Relaxed structures from a DFT study of atomic Cl adsorbed on fluorinated α-Al2O3(0001), with 15.3 bridging F per nm²

They can include metastable forms and reference structures, such as a clean host or a free molecule. Learned potentials proposed many of the starting structures, and made any amorphous part.

A slab (Al42ClF42O42, net moment 1 μB), relaxed in r2SCAN+rVV10 with the first 28 atoms held:
127
Lattice="12.5758 0 0 -6.2879 10.891 0 0 0 23" pbc="T T F"
F 10.91 0.639 5
F 1.387 1.123 5.001
F 3.873 1.349 5.001
F 6.419 2.195 5.001
F 9.472 2.679 5
F -0.618 2.905 5
F 1.928 3.751 5
F 4.981 4.235 5
F 7.466 4.461 5
F -2.563 5.307 5
F 0.489 5.791 5
F 2.975 6.017 5
F 5.521 6.863 5
F -4.002 7.347 5
F -1.516 7.573 5
F 1.03 8.419 5.001
F 4.082 8.903 5
F 6.568 9.129 5
F -3.462 9.975 5
F -0.409 10.459 5
F 2.077 10.684 5
Al 5.391 1.038 5.824
Al 0.899 2.593 5.824
Al 8.984 4.149 5.824
Al 4.492 5.705 5.824
Al 0.001 7.261 5.824
Al -4.49 8.817 5.824
Al 3.594 10.373 5.824
Al 2.696 0.519 6.153
Al 10.78 2.075 6.152
Al 6.289 3.631 6.153
Al 1.797 5.186 6.152
Al -2.693 6.742 6.152
Al 5.39 8.299 6.152
Al 0.899 9.854 6.152
O 4.28 0.076 7.066
O 6.778 0.556 7.066
O 9.605 0.924 7.066
O -0.212 1.632 7.066
O 2.287 2.112 7.066
O 5.113 2.48 7.066
O 7.873 3.188 7.066
O 10.371 3.668 7.066
O 0.622 4.036 7.066
O 3.382 4.744 7.066
O 5.88 5.224 7.066
O 8.707 5.591 7.065
O -1.11 6.3 7.066
O 1.389 6.779 7.066
O 4.215 7.148 7.066
O 6.975 7.856 7.065
O -3.103 8.335 7.066
O -0.276 8.703 7.066
O 2.483 9.412 7.066
O 4.982 9.892 7.066
O -4.768 10.259 7.066
Al 0.001 0 7.881
Al 8.085 1.556 7.881
Al 3.594 3.112 7.881
Al -0.897 4.668 7.881
Al 7.188 6.224 7.879
Al 2.695 7.78 7.881
Al -1.795 9.335 7.882
Al 5.39 1.037 8.426
Al 0.899 2.593 8.426
Al 8.984 4.149 8.425
Al 4.492 5.705 8.426
Al 0.001 7.261 8.426
Al -4.49 8.817 8.425
Al 3.593 10.374 8.425
O 8.361 0.113 9.242
O 11.188 0.482 9.242
O 1.112 0.961 9.241
O 3.87 1.669 9.241
O 6.697 2.038 9.242
O 9.197 2.517 9.242
O -0.621 3.224 9.242
O 2.206 3.594 9.242
O 4.706 4.073 9.242
O 7.463 4.779 9.241
O -2.286 5.15 9.242
O 0.214 5.629 9.242
O 2.972 6.336 9.242
O 5.8 6.707 9.243
O 8.299 7.184 9.241
O -1.519 7.892 9.242
O 1.308 8.261 9.242
O 3.806 8.741 9.24
O 6.565 9.447 9.241
O -3.184 9.818 9.241
O -0.684 10.296 9.242
Al 2.696 0.519 10.163
Al 10.78 2.075 10.164
Al 6.288 3.629 10.163
Al 1.797 5.186 10.163
Al -2.693 6.742 10.163
Al 5.387 8.3 10.156
Al 0.899 9.854 10.163
Al 0.001 0.001 10.477
Al 8.085 1.556 10.477
Al 3.593 3.112 10.477
Al -0.897 4.668 10.477
Al 7.189 6.218 10.473
Al 2.696 7.779 10.477
Al -1.796 9.335 10.478
F 7.056 0.401 11.31
F 9.6 1.242 11.31
F -0.485 1.469 11.311
F 2.564 1.957 11.31
F 5.108 2.798 11.311
F 7.599 3.025 11.31
F -1.927 3.513 11.31
F 0.617 4.354 11.31
F 3.108 4.58 11.31
F 6.158 5.069 11.31
F 8.701 5.91 11.311
F -1.383 6.137 11.31
F 1.668 6.624 11.311
F 4.214 7.466 11.308
F 6.707 7.694 11.308
F -2.827 8.18 11.308
F -0.281 9.021 11.31
F 2.211 9.248 11.31
F 5.263 9.733 11.31
F -4.772 10.575 11.307
F -2.281 10.804 11.31
Cl 7.429 8.456 13.918
